Relaxed surfaces of SnC2N2S2 (P-1)

Miller indices refer to the conventional cell with roughly a = 4.9 Å, b = 5.7 Å, c = 10.2 Å, alpha = 100.6°, beta = 96.9°, gamma = 93.3°. A slab's termination, or an adsorbate's site, needn't be the most stable one. Unless it was free, the lattice is the bulk crystal's, which may come from another functional.

A (100) slab (8 C, 8 N, 8 S and 4 Sn atoms), relaxed in r2SCAN+rVV10:
28
Lattice="5.6783 0 0 3.8576 10.0703 0 0 0 22.7026" pbc="T T F"
S 5.958 5.918 7.082
S 4.528 0.556 7.638
C 5.971 4.529 7.909
C 2.978 0.767 8.065
Sn 2.934 7.13 8.122
N 1.842 0.905 8.329
N 5.984 3.507 8.484
N 3.012 5.281 9.249
N 7.136 7.819 9.632
Sn 6.009 1.726 9.744
C 2.981 4.288 9.877
C 5.997 8.005 9.859
S 4.447 8.265 10.248
S 2.96 2.947 10.773
S 5.653 5.206 11.93
S 8.024 9.959 12.455
C 2.616 0.148 12.844
C 5.632 3.865 12.826
Sn 2.604 6.427 12.958
N 1.478 0.334 13.071
N 5.602 2.873 13.454
N 2.629 4.647 14.218
N 6.771 7.248 14.373
Sn 5.679 1.024 14.581
C 5.636 7.386 14.638
C 2.642 3.624 14.794
S 4.085 7.597 15.064
S 2.655 2.235 15.62

A (100) slab with H added as an adsorbate (16 C, 1 H, 16 N, 16 S and 8 Sn atoms, net moment 1 μB), relaxed in r2SCAN+rVV10 with the first 28 atoms held:
57
Lattice="3.8576 10.0703 0 -11.3565 0 0 0 0 22.7026" pbc="T T F"
S -5.398 5.918 5.832
S 0.28 5.918 5.832
S -6.829 0.556 6.388
S -1.15 0.556 6.388
C -5.386 4.529 6.659
C 0.293 4.529 6.659
C -8.379 0.767 6.815
C -2.701 0.767 6.815
Sn -8.423 7.13 6.872
Sn -2.744 7.13 6.872
N -9.515 0.905 7.079
N -3.837 0.905 7.079
N -5.372 3.507 7.234
N 0.306 3.507 7.234
N -8.345 5.281 7.999
N -2.667 5.281 7.999
N -4.221 7.819 8.382
N 1.457 7.819 8.382
Sn -5.348 1.726 8.494
Sn 0.33 1.726 8.494
C -8.376 4.288 8.627
C -2.697 4.288 8.627
C -5.359 8.005 8.609
C 0.319 8.005 8.609
S -6.91 8.265 8.998
S -1.232 8.265 8.998
S -8.396 2.947 9.523
S -2.718 2.947 9.523
S -5.776 5.212 10.646
S -0.032 5.241 10.657
S 2.346 9.964 11.206
S -3.218 9.924 11.29
C 0.003 3.872 11.508
C -8.621 0.121 11.638
C -5.848 3.931 11.624
Sn -8.75 6.493 11.717
N -9.768 0.314 11.846
C -2.946 0.373 11.788
Sn -3.024 6.44 11.76
H -3.16 3.655 12.015
N 0.015 2.852 12.092
N -3.983 0.765 12.178
N -5.904 2.986 12.321
N -3.064 4.407 12.71
N -8.765 4.72 12.993
N 1.073 7.319 13.115
N -4.583 7.052 13.224
Sn 0.133 1.037 13.279
C -5.711 7.295 13.442
C -0.059 7.333 13.426
Sn -5.595 1.284 13.619
C -8.773 3.709 13.585
S -7.254 7.635 13.815
C -3.306 4.128 13.924
S -1.603 7.386 13.929
S -8.781 2.334 14.438
S -3.808 2.959 14.948

A (100) slab (16 C, 16 N, 16 S and 8 Sn atoms), relaxed in r2SCAN+rVV10 with the first 28 atoms held:
56
Lattice="3.8576 10.0703 0 -11.3565 0 0 0 0 22.7026" pbc="T T F"
S -5.398 5.918 5.832
S 0.28 5.918 5.832
S -6.829 0.556 6.388
S -1.15 0.556 6.388
C -5.386 4.529 6.659
C 0.293 4.529 6.659
C -8.379 0.767 6.815
C -2.701 0.767 6.815
Sn -8.423 7.13 6.872
Sn -2.744 7.13 6.872
N -9.515 0.905 7.079
N -3.837 0.905 7.079
N -5.372 3.507 7.234
N 0.306 3.507 7.234
N -8.345 5.281 7.999
N -2.667 5.281 7.999
N -4.221 7.819 8.382
N 1.457 7.819 8.382
Sn -5.348 1.726 8.494
Sn 0.33 1.726 8.494
C -8.376 4.288 8.627
C -2.697 4.288 8.627
C -5.359 8.005 8.609
C 0.319 8.005 8.609
S -6.91 8.265 8.998
S -1.232 8.265 8.998
S -8.396 2.947 9.523
S -2.718 2.947 9.523
S -5.698 5.185 10.676
S -0.02 5.188 10.673
S -3.336 9.95 11.209
S 2.343 9.953 11.209
C -8.742 0.144 11.602
C -3.064 0.143 11.603
C -5.728 3.85 11.58
C -0.048 3.854 11.579
Sn -8.747 6.411 11.709
Sn -3.07 6.407 11.712
N -9.88 0.333 11.829
N -4.202 0.328 11.832
N -5.765 2.86 12.212
N -0.087 2.866 12.214
N -8.72 4.636 12.974
N -3.045 4.631 12.976
N -4.583 7.231 13.124
N 1.096 7.232 13.122
Sn -5.686 1.011 13.338
Sn -0.006 1.015 13.337
C -5.719 7.371 13.385
C -0.04 7.369 13.385
C -8.719 3.615 13.553
C -3.045 3.612 13.557
S -7.269 7.584 13.812
S -1.59 7.577 13.815
S -8.72 2.231 14.387
S -3.045 2.227 14.391

A (100) slab (16 C, 16 N, 16 S and 8 Sn atoms), relaxed in HSE06+D4 with the first 28 atoms held:
56
Lattice="3.8576 10.0703 0 -11.3565 0 0 0 0 22.7026" pbc="T T F"
S -5.398 5.918 5.832
S 0.28 5.918 5.832
S -6.829 0.556 6.388
S -1.15 0.556 6.388
C -5.386 4.529 6.659
C 0.293 4.529 6.659
C -8.379 0.767 6.815
C -2.701 0.767 6.815
Sn -8.423 7.13 6.872
Sn -2.744 7.13 6.872
N -9.515 0.905 7.079
N -3.837 0.905 7.079
N -5.372 3.507 7.234
N 0.306 3.507 7.234
N -8.345 5.281 7.999
N -2.667 5.281 7.999
N -4.221 7.819 8.382
N 1.457 7.819 8.382
Sn -5.348 1.726 8.494
Sn 0.33 1.726 8.494
C -8.376 4.288 8.627
C -2.697 4.288 8.627
C -5.359 8.005 8.609
C 0.319 8.005 8.609
S -6.91 8.265 8.998
S -1.232 8.265 8.998
S -8.396 2.947 9.523
S -2.718 2.947 9.523
S -5.706 5.258 10.701
S -0.027 5.258 10.701
S -3.314 9.967 11.215
S 2.364 9.967 11.215
C -8.725 0.166 11.606
C -3.047 0.166 11.606
C -5.718 3.894 11.565
C -0.04 3.894 11.565
Sn -8.714 6.475 11.745
Sn -3.036 6.475 11.745
N -9.854 0.354 11.832
N -4.176 0.354 11.832
N -5.734 2.888 12.157
N -0.056 2.888 12.157
N -8.697 4.698 13.016
N -3.019 4.698 13.016
N -4.59 7.275 13.155
N 1.088 7.275 13.155
Sn -5.703 1.053 13.316
Sn -0.024 1.053 13.316
C -5.715 7.429 13.418
C -0.037 7.429 13.418
C -8.68 3.669 13.565
C -3.002 3.669 13.565
S -7.27 7.658 13.839
S -1.592 7.658 13.839
S -8.661 2.26 14.36
S -2.983 2.26 14.36

A (100) slab with H added as an adsorbate (16 C, 1 H, 16 N, 16 S and 8 Sn atoms, net moment 1 μB), relaxed in HSE06+D4 with the first 28 atoms held:
57
Lattice="3.8576 10.0703 0 -11.3565 0 0 0 0 22.7026" pbc="T T F"
S -5.398 5.918 5.832
S 0.28 5.918 5.832
S -6.829 0.556 6.388
S -1.15 0.556 6.388
C -5.386 4.529 6.659
C 0.293 4.529 6.659
C -8.379 0.767 6.815
C -2.701 0.767 6.815
Sn -8.423 7.13 6.872
Sn -2.744 7.13 6.872
N -9.515 0.905 7.079
N -3.837 0.905 7.079
N -5.372 3.507 7.234
N 0.306 3.507 7.234
N -8.345 5.281 7.999
N -2.667 5.281 7.999
N -4.221 7.819 8.382
N 1.457 7.819 8.382
Sn -5.348 1.726 8.494
Sn 0.33 1.726 8.494
C -8.376 4.288 8.627
C -2.697 4.288 8.627
C -5.359 8.005 8.609
C 0.319 8.005 8.609
S -6.91 8.265 8.998
S -1.232 8.265 8.998
S -8.396 2.947 9.523
S -2.718 2.947 9.523
S -5.767 5.223 10.663
S -0.007 5.234 10.68
S 2.407 9.924 11.2
S -3.174 9.893 11.285
C 0.032 3.852 11.51
C -8.58 0.101 11.624
C -5.803 3.907 11.596
Sn -8.664 6.472 11.731
N -9.715 0.307 11.831
C -2.905 0.3 11.767
Sn -2.938 6.436 11.774
H -3.095 3.661 11.981
N -3.953 0.65 12.14
N 0.048 2.827 12.072
N -5.814 2.939 12.249
N -3.008 4.395 12.69
N -8.686 4.688 13.004
N 1.126 7.27 13.141
N -4.532 7.036 13.234
Sn 0.162 1.007 13.257
C 0.003 7.305 13.45
C -5.651 7.279 13.453
Sn -5.566 1.248 13.573
C -8.703 3.678 13.585
S -7.2 7.622 13.82
C -3.231 4.079 13.894
S -1.55 7.378 13.941
S -8.717 2.289 14.418
S -3.696 2.864 14.879
